Relaxed structures from a DFT study of one Ne atom in hydrogenated amorphous silicon nitride (SiN:H) with 20% H (modelled as Si44N62H26)

They can include metastable forms, forms that only their symmetry keeps from distorting, and reference structures, such as a clean host or a free molecule. Many lattices were held, and may come from another functional. Learned potentials proposed many of the starting structures, and made any amorphous part.

A cell of the film with one added Ne (26 H, 62 N, 1 Ne and 44 Si atoms), relaxed in r2SCAN+rVV10:
133
Lattice="11.0568 -0.1076 -0.2274 -0.1073 10.9765 0.3192 -0.229 0.3193 11.3428" pbc="T T T"
Si 3.024 9.102 0.361
H 2.932 6.753 0.495
N 1.805 1.236 0.562
N 5.541 1.523 0.772
N 3.565 7.497 0.808
N 4.349 10.07 0.802
N 8.614 0.908 1.04
Si 4.715 3.006 0.983
N 6.071 4.117 1.023
N 8.859 4.019 1.065
H 1.268 4.481 1.242
Si 0.712 10.866 1.221
N 0.752 3.621 1.439
N 1.783 9.532 1.49
Si 6.959 0.974 1.592
Si 1.905 2.381 1.815
Si 10.327 3.941 1.946
H 10.114 8.837 1.854
N 3.396 3.213 2.048
N 10.964 0.169 2.15
Si 7.438 3.734 2.079
N 10.726 8.067 2.108
H 6.58 6.46 2.306
N 6.562 10.354 2.348
H 5.072 5.252 2.375
Si 9.538 1.068 2.524
Si 3.846 7.183 2.531
H 7.309 9.701 2.548
Si 4.906 10.005 2.472
N 7.054 2.152 2.848
N 10.642 5.388 2.779
Si 1.27 8.608 2.819
N 4.274 5.578 2.933
N 9.917 2.702 3.091
N 2.269 7.27 3.131
N 4.457 0.241 3.239
Si 10.131 6.958 3.206
N 4.876 8.422 3.225
N 1.953 1.519 3.324
Si 3.441 4.193 3.498
N 7.837 4.605 3.516
Si 7.228 6.191 3.603
N 8.542 7.317 3.678
Si 0.931 0.221 3.781
N 8.764 0.385 3.944
Si 3.486 1.4 4.055
H 2.248 7.05 4.123
Si 9.109 3.619 4.34
N 1.263 9.53 4.293
H 5.022 11.027 4.325
Si 7.385 1.435 4.432
N 1.943 4.522 4.372
N 4.234 2.997 4.522
Si 0.445 5.362 4.502
Si 5.629 8.254 4.839
N 6.125 6.607 4.932
N 0.23 7.046 4.888
H 1.867 3.725 5.011
N 10.29 4.479 5.258
Si 8.531 7.979 5.28
N 0.304 0.474 5.406
N 8.176 2.628 5.363
N 7.13 9.007 5.395
N 6.151 0.624 5.543
N 9.9 8.986 5.504
N 3.132 0.651 5.568
Si 0.506 8.607 5.628
Si 9.634 10.694 5.551
H 3.599 8.958 5.767
N 4.577 8.843 6.045
Si 4.708 3.714 6.062
H 3.797 4.861 6.13
N 8.409 6.52 6.26
Si 4.567 0.893 6.524
N 6.284 4.361 6.454
Si 6.729 6.062 6.498
Si 9.652 5.374 6.597
Si 7.023 10.281 6.557
Si 1.593 11.003 6.717
Si 7.578 3.289 6.821
N 8.622 10.866 6.921
N 1.432 9.187 7.095
N 4.45 2.462 7.248
Ne 1.239 3.454 7.222
N 8.763 4.274 7.559
H 0.813 5.725 7.582
N -0.113 6.119 7.719
Si 4.737 9.193 7.747
N 7.36 1.941 7.834
N 1.653 0.794 7.927
Si 8.801 0.949 7.925
H 10.059 1.734 7.889
H 3.912 5.52 7.853
N 6.215 6.791 8.028
N 6.414 9.714 8.052
N 4.028 10.718 8.064
H 9.346 3.752 8.209
H 0.752 1.043 8.328
N 3.701 8.028 8.526
H 9.216 8.328 8.605
Si 4.571 6.552 8.652
Si 2.01 8.559 8.741
Si 4.106 2.865 8.914
H 3.008 3.838 8.985
N 9.059 7.405 9.015
Si 10.523 6.499 9.082
Si 2.825 11.19 9.206
Si 6.801 2.25 9.421
Si 7.396 7.113 9.381
N 5.596 3.472 9.582
N 0.9 7.538 9.654
Si 6.98 10.198 9.665
N 3.621 1.44 9.846
N 8.545 11.116 9.777
N 6.23 0.609 9.992
N 2.336 9.769 10.043
N 8.197 2.868 10.209
N 10.162 5.173 10.163
N 7.39 5.613 10.28
N 4.664 6.018 10.273
N 6.88 8.576 10.302
H -0.096 4.696 10.64
Si 5.871 4.881 10.643
H 0.842 7.951 10.588
Si 8.644 4.511 10.7
Si 8.95 1.396 10.759
H 10.379 1.731 10.75
Si 4.801 0.75 10.927
H 2.041 1.716 11.011
H 4.439 6.734 10.978
H 3.755 3.627 11.092
H 6.987 8.443 11.309
H 10.607 10.611 11.296

A cell of the film with one added Ne (26 H, 62 N, 1 Ne and 44 Si atoms), relaxed in r2SCAN+rVV10:
133
Lattice="11.0568 -0.1076 -0.2274 -0.1073 10.9765 0.3192 -0.229 0.3193 11.3428" pbc="T T T"
Si 3.022 9.108 0.353
H 2.911 6.768 0.503
N 1.8 1.24 0.555
N 5.544 1.521 0.771
N 3.561 7.502 0.803
N 4.348 10.072 0.797
N 8.615 0.908 1.041
Si 4.719 3.003 0.985
N 6.072 4.115 1.025
N 8.857 4.018 1.071
Si 0.708 10.868 1.214
H 1.261 4.487 1.297
N 0.748 3.619 1.455
N 1.778 9.533 1.481
Si 6.961 0.971 1.592
Si 1.903 2.38 1.812
H 10.11 8.826 1.855
N 3.392 3.217 2.04
Si 10.322 3.935 1.956
N 10.965 0.169 2.146
Si 7.438 3.731 2.084
N 10.726 8.059 2.107
H 6.586 6.452 2.307
N 6.565 10.348 2.341
H 5.072 5.253 2.373
Si 9.538 1.064 2.524
Si 3.846 7.185 2.526
H 7.312 9.696 2.543
Si 4.909 10.002 2.467
N 7.053 2.147 2.849
N 10.643 5.379 2.793
Si 1.27 8.608 2.812
N 4.273 5.579 2.929
N 9.913 2.695 3.098
N 2.268 7.268 3.123
N 4.463 0.24 3.232
Si 10.136 6.953 3.211
N 4.878 8.42 3.223
N 1.958 1.514 3.317
Si 3.441 4.193 3.496
N 7.841 4.599 3.524
Si 7.234 6.187 3.605
N 8.547 7.313 3.68
Si 0.933 0.219 3.775
N 8.765 0.378 3.943
Si 3.492 1.398 4.048
H 2.243 7.046 4.114
Si 9.114 3.612 4.349
N 1.264 9.528 4.286
H 5.028 11.025 4.319
Si 7.388 1.429 4.432
N 1.95 4.521 4.384
N 4.241 2.996 4.513
Si 0.448 5.356 4.515
Si 5.632 8.25 4.838
N 6.129 6.604 4.931
N 0.234 7.042 4.895
H 1.885 3.736 5.041
N 10.302 4.463 5.274
Si 8.537 7.974 5.282
N 0.305 0.475 5.398
N 8.178 2.62 5.367
N 7.134 9 5.397
N 6.157 0.616 5.537
N 9.904 8.984 5.504
N 3.14 0.648 5.558
Si 0.51 8.61 5.626
Si 9.637 10.692 5.55
H 3.602 8.957 5.763
N 4.579 8.839 6.043
Si 4.717 3.708 6.054
H 3.802 4.851 6.135
N 8.417 6.512 6.261
N 6.289 4.358 6.449
Si 4.575 0.884 6.513
Si 6.734 6.059 6.497
Si 9.657 5.362 6.608
Si 7.027 10.274 6.557
Si 1.596 11.015 6.71
Si 7.578 3.284 6.822
N 8.626 10.861 6.922
N 1.434 9.203 7.091
N 4.471 2.451 7.234
N 8.758 4.269 7.566
H 0.805 5.647 7.625
N -0.102 6.093 7.737
Si 4.734 9.192 7.747
N 7.362 1.936 7.835
N 1.663 0.829 7.911
Si 8.804 0.946 7.925
H 10.06 1.733 7.889
H 3.905 5.524 7.855
N 6.213 6.791 8.024
N 6.413 9.713 8.052
N 4.026 10.718 8.058
H 9.336 3.748 8.22
H 0.765 1.09 8.308
N 3.693 8.03 8.527
Si 4.569 6.555 8.65
H 9.208 8.332 8.605
Si 2.001 8.574 8.736
Si 2.932 0.226 8.877
Si 4.112 2.86 8.893
H 2.998 3.813 8.911
N 9.049 7.404 9.004
Si 10.514 6.506 9.086
Si 6.801 2.251 9.42
Si 7.389 7.112 9.38
N 5.596 3.476 9.572
N 0.862 7.59 9.647
Si 6.979 10.199 9.665
N 3.625 1.446 9.841
N 8.545 11.116 9.778
N 6.23 0.61 9.99
N 2.333 9.784 10.036
N 8.193 2.871 10.212
N 10.151 5.185 10.175
N 7.386 5.615 10.283
N 4.675 6.027 10.271
N 6.878 8.576 10.302
Si 5.87 4.881 10.642
Ne 2.003 5.138 10.623
H 0.783 8.033 10.565
H 10.376 1.735 10.748
Si 8.638 4.515 10.706
H -0.115 4.704 10.66
Si 8.949 1.398 10.759
Si 4.801 0.753 10.924
H 2.04 1.718 11.005
H 4.432 6.735 10.978
H 3.776 3.611 11.085
H 6.981 8.442 11.309
H 10.601 10.614 11.291

A cell of the film with one added Ne (26 H, 62 N, 1 Ne and 44 Si atoms), relaxed in r2SCAN+rVV10:
133
Lattice="11.0568 -0.1076 -0.2274 -0.1073 10.9765 0.3192 -0.229 0.3193 11.3428" pbc="T T T"
Si 3.02 9.107 0.354
H 2.937 6.758 0.484
N 1.801 1.239 0.558
N 5.538 1.526 0.771
N 3.568 7.503 0.8
N 4.343 10.074 0.8
N 8.611 0.907 1.041
Si 4.714 3.009 0.984
N 6.072 4.117 1.026
N 8.857 4.016 1.067
Si 0.706 10.869 1.213
H 1.268 4.485 1.255
N 0.752 3.623 1.441
N 1.773 9.532 1.477
Si 6.955 0.973 1.592
Si 1.903 2.381 1.812
Si 10.325 3.937 1.948
H 10.095 8.834 1.853
N 3.393 3.215 2.047
N 10.962 0.168 2.145
Si 7.437 3.732 2.082
N 10.711 8.066 2.101
H 6.572 6.452 2.313
N 6.559 10.351 2.344
H 5.071 5.257 2.396
Si 9.536 1.065 2.523
Si 3.838 7.184 2.526
H 7.306 9.698 2.541
Si 4.903 10.003 2.47
N 7.052 2.15 2.849
N 10.635 5.383 2.785
Si 1.257 8.608 2.804
N 4.264 5.581 2.941
N 9.916 2.698 3.093
N 2.25 7.263 3.098
N 4.459 0.242 3.235
Si 10.125 6.956 3.205
N 4.868 8.421 3.228
N 1.954 1.515 3.318
Si 3.435 4.19 3.502
N 7.837 4.602 3.521
Si 7.225 6.188 3.608
N 8.536 7.315 3.678
Si 0.931 0.218 3.775
N 8.762 0.382 3.943
Si 3.487 1.398 4.052
H 2.209 7.026 4.083
Si 9.111 3.613 4.343
N 1.262 9.525 4.283
H 5.029 11.031 4.319
Si 7.385 1.432 4.432
N 1.937 4.514 4.378
N 4.237 2.993 4.519
Si 0.438 5.357 4.506
Si 5.63 8.257 4.841
N 6.122 6.608 4.939
N 0.219 7.046 4.883
H 1.864 3.728 5.032
N 10.296 4.465 5.27
Si 8.534 7.976 5.28
N 0.303 0.473 5.398
N 8.178 2.623 5.365
N 7.135 9.004 5.397
N 6.154 0.622 5.54
N 9.899 8.987 5.502
Si 9.633 10.694 5.55
N 3.134 0.647 5.563
Si 0.502 8.612 5.622
H 3.62 9.023 5.752
N 4.588 8.871 6.043
Si 4.717 3.7 6.062
H 3.795 4.822 6.155
Ne 2.709 6.728 6.171
N 8.415 6.515 6.26
Si 4.57 0.885 6.519
N 6.288 4.359 6.451
Si 6.733 6.06 6.502
Si 9.654 5.364 6.604
Si 7.024 10.278 6.557
Si 1.59 11.013 6.716
Si 7.578 3.285 6.822
N 8.623 10.865 6.922
N 1.425 9.202 7.098
N 4.466 2.449 7.246
N 8.758 4.27 7.565
H 0.796 5.619 7.624
N -0.1 6.09 7.728
N 7.359 1.939 7.835
Si 4.738 9.198 7.751
N 1.659 0.831 7.916
Si 8.802 0.949 7.925
H 10.058 1.737 7.888
H 3.95 5.503 7.877
N 6.225 6.795 8.032
N 6.415 9.718 8.056
N 4.023 10.718 8.064
H 9.338 3.749 8.217
H 0.76 1.087 8.315
N 3.706 8.03 8.529
H 9.231 8.33 8.618
Si 4.584 6.556 8.664
Si 2.01 8.565 8.738
Si 2.927 0.225 8.881
Si 4.103 2.865 8.904
H 2.986 3.825 8.945
N 9.071 7.4 9.013
Si 10.531 6.49 9.085
Si 6.796 2.252 9.42
Si 7.406 7.113 9.383
N 5.59 3.477 9.579
N 0.903 7.54 9.653
Si 6.982 10.201 9.667
N 3.619 1.446 9.845
N 8.545 11.119 9.779
N 6.228 0.61 9.992
N 2.329 9.779 10.036
N 8.19 2.87 10.211
N 10.165 5.17 10.171
N 7.394 5.614 10.283
N 4.671 6.026 10.285
N 6.892 8.577 10.303
Si 5.874 4.883 10.646
H 0.838 7.961 10.583
Si 8.645 4.51 10.703
H -0.094 4.694 10.658
Si 8.946 1.399 10.76
H 10.373 1.739 10.753
Si 4.798 0.754 10.926
H 2.037 1.721 11.006
H 4.454 6.744 10.99
H 3.754 3.632 11.091
H 7.006 8.444 11.31
H 10.598 10.618 11.288

A cell of the film with one added Ne (26 H, 62 N, 1 Ne and 44 Si atoms), relaxed in r2SCAN+rVV10:
133
Lattice="11.0568 -0.1076 -0.2274 -0.1073 10.9765 0.3192 -0.229 0.3193 11.3428" pbc="T T T"
Si 3.023 9.121 0.361
H 2.946 6.767 0.494
N 1.798 1.257 0.569
N 5.538 1.544 0.78
N 3.567 7.517 0.813
N 4.344 10.09 0.809
Si 4.716 3.027 0.992
N 6.074 4.135 1.034
N 8.613 0.928 1.051
N 8.864 4.035 1.078
Si 0.707 10.886 1.229
H 1.276 4.509 1.279
N 0.758 3.646 1.451
N 1.777 9.55 1.487
Si 6.957 0.994 1.6
Si 1.906 2.4 1.822
H 10.115 8.84 1.85
Si 10.331 3.956 1.959
N 3.397 3.232 2.058
Si 7.442 3.751 2.091
N 10.73 8.076 2.112
N 10.964 0.185 2.16
H 6.589 6.474 2.313
H 5.077 5.271 2.388
N 6.564 10.371 2.351
Si 9.538 1.083 2.534
Si 3.849 7.202 2.536
H 7.313 9.716 2.534
Si 4.909 10.021 2.476
N 10.647 5.399 2.798
Si 1.272 8.626 2.82
N 7.055 2.169 2.858
N 4.276 5.597 2.942
N 9.921 2.715 3.102
N 2.272 7.288 3.134
N 4.464 0.261 3.239
Si 10.14 6.972 3.216
N 4.881 8.439 3.231
N 1.956 1.535 3.328
Si 3.444 4.211 3.509
N 7.846 4.622 3.528
Si 7.239 6.209 3.61
N 8.551 7.337 3.684
Si 0.934 0.238 3.787
H 5.133 0.067 4.009
N 8.768 0.401 3.956
Si 3.493 1.419 4.055
H 2.249 7.07 4.126
N 1.265 9.546 4.295
Si 7.388 1.451 4.441
Si 9.117 3.631 4.352
N 1.951 4.54 4.393
N 4.241 3.015 4.527
Si 0.451 5.376 4.521
Si 5.638 8.273 4.844
N 6.136 6.627 4.938
N 0.234 7.062 4.9
H 1.883 3.754 5.049
N 10.304 4.48 5.277
Si 8.542 7.996 5.288
N 0.312 0.488 5.414
N 8.179 2.644 5.373
N 7.14 9.024 5.405
N 6.156 0.641 5.548
N 9.91 9.003 5.526
N 3.145 0.664 5.563
Si 0.518 8.626 5.636
Si 9.64 10.713 5.565
H 3.608 8.974 5.773
N 4.587 8.862 6.049
Si 4.712 3.732 6.067
H 3.799 4.876 6.139
N 8.423 6.533 6.263
Si 4.573 0.91 6.526
N 6.286 4.382 6.456
Si 6.74 6.079 6.503
Si 9.66 5.38 6.61
Si 7.029 10.3 6.564
Si 1.609 11.022 6.717
Si 7.575 3.309 6.828
N 8.624 10.891 6.933
N 1.46 9.2 7.094
N 4.457 2.478 7.251
N 8.758 4.291 7.571
H 0.819 5.668 7.6
N -0.092 6.102 7.73
N 7.349 1.965 7.841
Si 4.745 9.214 7.751
N 1.675 0.841 7.914
Si 8.789 0.979 7.935
H 10.051 1.759 7.906
H 3.934 5.534 7.859
N 6.232 6.806 8.035
N 6.419 9.735 8.06
N 4.028 10.735 8.066
H 9.336 3.768 8.224
H 0.79 1.17 8.287
N 3.723 8.043 8.531
H 9.202 8.25 8.47
Si 4.59 6.566 8.658
Si 2.035 8.559 8.742
Si 2.933 0.235 8.888
Si 4.096 2.884 8.912
Ne 10.636 9.832 8.886
H 2.981 3.844 8.957
N 9.074 7.385 8.996
Si 10.547 6.489 9.09
Si 6.789 2.267 9.43
Si 7.411 7.122 9.386
N 8.625 0.185 9.474
N 5.585 3.494 9.587
N 0.942 7.511 9.654
Si 6.976 10.22 9.676
N 3.611 1.463 9.854
N 6.212 0.626 9.996
N 2.342 9.782 10.039
N 8.18 2.892 10.223
N 10.169 5.18 10.182
N 7.393 5.632 10.296
N 4.671 6.039 10.281
N 6.903 8.591 10.305
H 0.894 7.915 10.593
Si 8.644 4.528 10.713
H -0.093 4.713 10.694
Si 5.873 4.899 10.653
Si 8.941 1.424 10.769
H 10.369 1.762 10.752
Si 4.791 0.773 10.936
H 2.028 1.739 11.014
H 4.453 6.762 10.982
H 3.754 3.653 11.102
H 7.017 8.457 11.312
H 10.588 10.641 11.315

A cell of the film with one added Ne (26 H, 62 N, 1 Ne and 44 Si atoms), relaxed in r2SCAN+rVV10:
133
Lattice="11.0568 -0.1076 -0.2274 -0.1073 10.9765 0.3192 -0.229 0.3193 11.3428" pbc="T T T"
Si 3.019 9.09 0.358
H 2.923 6.743 0.493
N 1.796 1.221 0.561
N 5.534 1.51 0.775
N 3.559 7.483 0.806
N 4.343 10.057 0.8
N 8.606 0.893 1.044
Si 4.711 2.993 0.985
N 6.069 4.102 1.028
N 8.855 4.002 1.075
Si 0.705 10.849 1.217
H 1.272 4.478 1.291
N 0.751 3.612 1.443
N 1.776 9.515 1.488
Si 6.952 0.959 1.595
Si 1.9 2.364 1.814
H 10.107 8.809 1.859
N 3.39 3.198 2.05
Si 10.323 3.921 1.955
N 10.958 0.148 2.148
Si 7.434 3.716 2.088
N 10.723 8.041 2.112
H 6.582 6.435 2.311
N 6.557 10.336 2.348
H 5.069 5.236 2.38
Si 9.533 1.047 2.526
Si 3.841 7.166 2.529
H 7.306 9.683 2.541
Si 4.902 9.986 2.471
N 10.641 5.361 2.798
Si 1.267 8.59 2.817
N 7.048 2.134 2.853
N 4.269 5.562 2.934
N 9.915 2.679 3.098
N 2.263 7.25 3.128
N 4.454 0.223 3.237
Si 10.133 6.935 3.215
N 4.872 8.403 3.226
N 1.95 1.499 3.321
Si 3.438 4.175 3.503
N 7.841 4.584 3.527
Si 7.23 6.17 3.609
N 8.543 7.296 3.683
Si 0.927 0.202 3.778
N 8.76 0.364 3.946
Si 3.484 1.383 4.052
H 2.241 7.028 4.119
N 1.26 9.51 4.292
H 5.02 11.01 4.323
Si 7.383 1.415 4.436
Si 9.114 3.595 4.351
N 1.945 4.502 4.389
N 4.236 2.978 4.52
Si 0.445 5.339 4.521
Si 5.626 8.234 4.841
N 6.125 6.587 4.935
N 0.229 7.024 4.899
H 1.879 3.717 5.045
N 10.3 4.444 5.282
Si 8.531 7.957 5.284
N 0.3 0.455 5.402
N 8.176 2.605 5.37
N 7.129 8.984 5.399
N 6.151 0.602 5.542
N 9.899 8.966 5.507
N 3.133 0.633 5.565
Si 0.505 8.59 5.631
Si 9.631 10.674 5.553
H 3.598 8.942 5.768
N 4.575 8.825 6.047
Si 4.712 3.695 6.059
H 3.801 4.841 6.131
N 8.412 6.495 6.262
Si 4.569 0.874 6.519
N 6.286 4.342 6.454
Si 6.729 6.043 6.502
Si 9.653 5.348 6.612
Si 7.021 10.258 6.559
Si 1.592 10.99 6.712
Si 7.576 3.269 6.826
N 8.618 10.842 6.923
N 1.43 9.177 7.097
N 4.458 2.442 7.242
N 8.756 4.253 7.572
H 0.801 5.648 7.625
N -0.109 6.085 7.739
N 7.356 1.92 7.838
H 3.908 5.516 7.843
Si 4.732 9.179 7.75
N 1.652 0.798 7.915
Si 8.797 0.928 7.925
H 10.053 1.707 7.874
N 6.212 6.776 8.03
N 6.41 9.698 8.056
N 4.025 10.705 8.063
H 9.334 3.727 8.222
H 0.742 0.994 8.324
N 3.697 8.017 8.533
H 9.199 8.305 8.558
Si 4.567 6.539 8.651
Si 2.005 8.55 8.742
Si 4.113 2.853 8.905
H 3.03 3.839 8.949
N 9.05 7.394 8.999
Ne 0.711 3.268 9.148
Si 10.516 6.493 9.092
Si 2.821 11.185 9.2
Si 6.803 2.236 9.426
Si 7.391 7.1 9.382
N 5.599 3.458 9.583
N 0.89 7.538 9.659
Si 6.976 10.184 9.67
N 3.617 1.434 9.843
N 8.541 11.102 9.782
N 6.227 0.595 9.996
N 2.328 9.766 10.041
N 8.2 2.859 10.212
N 10.149 5.197 10.201
N 7.383 5.604 10.287
N 4.657 6.001 10.272
N 6.875 8.561 10.306
Si 5.867 4.868 10.645
H 0.822 7.968 10.585
Si 8.639 4.506 10.711
H -0.104 4.755 10.733
Si 8.946 1.383 10.765
H 10.375 1.71 10.767
Si 4.795 0.739 10.927
H 2.026 1.707 11.007
H 4.428 6.716 10.976
H 3.753 3.618 11.092
H 6.98 8.426 11.313
H 10.602 10.59 11.292

A cell of the film with one added Ne (26 H, 62 N, 1 Ne and 44 Si atoms), relaxed in r2SCAN+rVV10:
133
Lattice="10.9457 0.0126 0.1342 0.0137 10.8447 -0.291 0.1327 -0.2902 11.6509" pbc="T T T"
N 7.637 4.163 -0.001
Si 2.065 7.415 -0.014
N 9.914 9.202 0.036
Si 4.763 0.762 0.109
N 3.566 6.46 0.212
N 4.483 4.018 0.278
N 9.448 6.442 0.356
N 6.516 6.562 0.418
H 1.95 2.789 0.533
N 0.971 3.118 0.471
Si 6.124 3.347 0.57
Si 7.95 5.658 0.823
H 8.014 0.008 0.996
Si 0.095 1.713 1.037
Si 10.172 7.866 1.125
N 5.049 8.716 1.224
N 1.188 0.353 1.293
N 0.975 7.531 1.314
Si 3.816 5.251 1.419
H 1.749 4.268 1.592
N 4.646 0.594 1.82
Si 5.868 7.334 1.828
H 3.198 2.659 2.003
N 2.395 4.806 2.205
Si 4.432 9.918 2.32
H 9.102 2.172 2.42
N 5.838 3.215 2.354
H 9.424 7.988 2.37
H 7.496 8.786 2.419
N 7.741 5.295 2.514
N 5.032 5.912 2.528
Si 4.416 2.149 2.604
N 10.099 2.059 2.617
N 2.799 9.48 2.637
Si 1.503 10.619 2.575
Si 1.612 8.153 2.817
N 6.95 8.097 2.949
H 8.578 5.014 3.023
N 0.418 9.368 3.093
Si 6.203 4.754 3.159
H 0.134 5.048 3.466
Si 1.612 5.123 3.67
N 1.263 1.14 3.859
N 1.955 6.86 3.947
N 5.212 10.116 3.872
Si 10.488 1.443 4.194
N 3.979 1.837 4.248
H 9.436 7.464 4.294
Si 6.249 8.826 4.342
N 9.331 0.123 4.472
H 4.713 7.096 4.609
Si 10.382 9.593 4.554
N 1.954 3.837 4.843
Si 2.337 2.097 4.866
N 6.24 4.678 4.914
H 2.035 7.206 4.904
Si 5.166 0.819 4.989
N 6.729 1.548 5
N 9.683 8.124 5.03
N 5.52 7.462 5.126
N 7.34 9.529 5.442
Si 7.935 0.324 5.52
H 8.872 4.305 5.496
Si 6.777 3.189 5.71
H 1.341 3.972 5.654
N 10.675 2.002 5.846
N 0.315 10.025 5.825
N 8.436 3.466 5.858
Si 6.336 6.184 5.94
H 3.097 9.639 5.953
Si 8.428 8.335 6.175
N 2.132 1.298 6.481
N 7.902 6.736 6.549
H 0.284 9.31 6.547
N 4.744 0.803 6.627
Si 0.499 0.767 6.711
Si 9.362 2.422 6.822
H 5.364 8.899 6.858
Si 3.25 0.075 6.962
H 9.943 5.242 7.025
N 8.438 0.923 7.069
Ne 3.385 4.138 7.065
N 6.099 3.186 7.344
H 2.881 6.631 7.3
N 5.595 5.93 7.458
N 8.938 9.06 7.626
Si 8.886 5.908 7.825
Si 5.271 1.813 7.947
N 5.241 8.737 7.853
H 9.88 3.064 8.02
H 1.047 5.348 8.044
Si 6.261 4.636 8.347
N 3.118 6.74 8.29
Si 9.008 -0.14 8.353
N 10.605 0.533 8.404
Si 4.801 7.182 8.395
H 8.577 8.561 8.441
H 7.778 2.407 8.519
N 3.358 -0.137 8.667
N 6.097 0.591 8.822
N 7.928 4.858 8.81
H 10.311 7.541 8.819
Si 5.028 10.132 8.804
N 4.121 2.414 9.141
Si 1.98 5.753 9.118
N 9.717 6.759 9.088
H 1.543 9.576 9.211
N 8.024 2.325 9.5
Si 2.959 1.256 9.608
N 1.374 1.933 9.596
N 8.373 10.558 9.745
Si 0.244 0.685 9.847
N 5.347 4.732 9.775
N 2.412 4.335 10.043
N 1.083 10.082 9.966
Si 7.168 0.981 10.09
Si 8.593 3.781 10.089
N 5.163 7.373 10.057
Si 4.044 3.746 10.215
N 10.36 4.186 10.246
N 1.096 6.58 10.378
Si 0.989 3.378 10.454
Si 10.406 5.95 10.479
N 5.281 9.936 10.516
Si 5.321 5.982 10.97
H 10.853 8.964 11.039
N 3.276 0.753 11.225
Si 4.641 8.535 11.211
N 2.914 8.693 11.31
Si 2.179 10.257 11.291
Si 9.173 10.356 11.295
N 10.233 0.921 11.448
N 6.243 1.514 11.466

A cell of the film with one added Ne (26 H, 62 N, 1 Ne and 44 Si atoms), relaxed in r2SCAN+rVV10:
133
Lattice="10.9457 0.0126 0.1342 0.0137 10.8447 -0.291 0.1327 -0.2902 11.6509" pbc="T T T"
N 7.626 4.162 -0.001
Si 2.061 7.412 -0.015
N 9.952 9.173 -0.006
Si 4.759 0.763 0.106
N 3.556 6.454 0.217
N 4.468 4.011 0.274
N 9.444 6.436 0.357
N 6.508 6.562 0.412
H 1.937 2.803 0.536
N 0.955 3.122 0.47
Si 6.111 3.346 0.567
H 7.988 10.684 0.597
Si 7.942 5.657 0.82
Si 0.09 1.71 1.039
Si 10.178 7.86 1.113
N 5.046 8.718 1.221
N 1.189 0.358 1.299
N 0.976 7.523 1.319
Si 3.808 5.245 1.424
H 1.737 4.27 1.631
N 4.629 0.597 1.816
Si 5.863 7.335 1.825
H 3.172 2.65 2.01
N 2.397 4.798 2.236
Si 4.431 9.921 2.318
H 9.149 2.304 2.439
N 5.811 3.227 2.352
H 9.424 8.016 2.351
H 7.496 8.782 2.411
Ne 7.405 0.951 2.521
N 7.731 5.293 2.511
N 5.025 5.917 2.527
N 10.127 2.087 2.631
Si 4.397 2.151 2.604
N 2.801 9.482 2.64
Si 1.511 10.63 2.584
Si 1.613 8.156 2.819
N 6.95 8.097 2.944
H 8.567 5.064 3.044
N 0.423 9.377 3.095
Si 6.192 4.756 3.159
H 0.166 5.015 3.542
Si 1.645 5.127 3.719
N 1.277 1.154 3.872
N 5.217 10.12 3.866
N 1.964 6.872 3.962
Si 10.499 1.456 4.205
N 3.983 1.834 4.252
H 9.435 7.482 4.27
Si 6.252 8.829 4.337
N 9.341 0.135 4.482
H 4.706 7.109 4.612
Si 10.386 9.6 4.555
Si 2.354 2.108 4.893
N 2.041 3.866 4.92
N 6.241 4.681 4.912
H 2.043 7.234 4.914
Si 5.166 0.818 4.994
N 6.724 1.55 5.027
N 9.686 8.127 5.017
N 5.52 7.468 5.123
N 7.345 9.532 5.436
Si 7.939 0.329 5.526
H 8.864 4.314 5.511
Si 6.772 3.192 5.714
H 1.466 4.016 5.757
N 0.321 10.03 5.826
N 10.685 2.015 5.854
N 8.433 3.465 5.856
Si 6.331 6.185 5.935
H 3.088 9.633 5.952
Si 8.432 8.333 6.163
N 2.136 1.299 6.495
N 7.897 6.739 6.545
H 0.301 9.312 6.545
N 4.739 0.79 6.628
Si 0.503 0.772 6.715
Si 9.364 2.428 6.824
H 5.347 8.893 6.857
Si 3.246 0.066 6.964
H 9.933 5.242 7.025
N 8.442 0.927 7.07
N 6.082 3.191 7.34
H 2.938 6.476 7.269
N 5.584 5.927 7.449
N 8.955 9.054 7.609
Si 8.876 5.909 7.824
Si 5.258 1.815 7.942
N 5.227 8.733 7.853
H 9.874 3.069 8.026
H 1.031 5.321 8.043
Si 9.018 -0.144 8.337
Si 6.247 4.635 8.344
N 3.115 6.688 8.255
N 10.61 0.532 8.403
Si 4.786 7.174 8.388
H 8.575 8.564 8.422
H 7.787 2.393 8.516
N 3.351 -0.141 8.669
N 6.084 0.596 8.824
N 7.915 4.859 8.806
H 10.297 7.543 8.819
Si 5.021 10.132 8.803
N 4.098 2.425 9.119
Si 1.969 5.738 9.109
N 9.708 6.758 9.087
H 1.554 9.592 9.207
N 8.017 2.326 9.501
Si 2.947 1.259 9.602
N 1.362 1.935 9.598
N 8.378 10.553 9.711
Si 0.237 0.686 9.849
N 5.338 4.731 9.775
N 2.4 4.332 10.048
N 1.089 10.091 9.964
Si 7.169 0.976 10.085
Si 8.581 3.784 10.087
N 5.136 7.369 10.053
Si 4.03 3.746 10.208
N 10.349 4.188 10.244
N 1.094 6.579 10.37
Si 0.977 3.378 10.455
Si 10.399 5.951 10.475
N 5.277 9.934 10.514
Si 5.308 5.98 10.969
H 10.908 8.948 11.024
N 3.274 0.759 11.218
Si 4.633 8.536 11.21
N 2.907 8.694 11.312
Si 2.179 10.263 11.295
Si 9.183 10.307 11.25
N 10.22 0.903 11.455
N 6.246 1.509 11.467
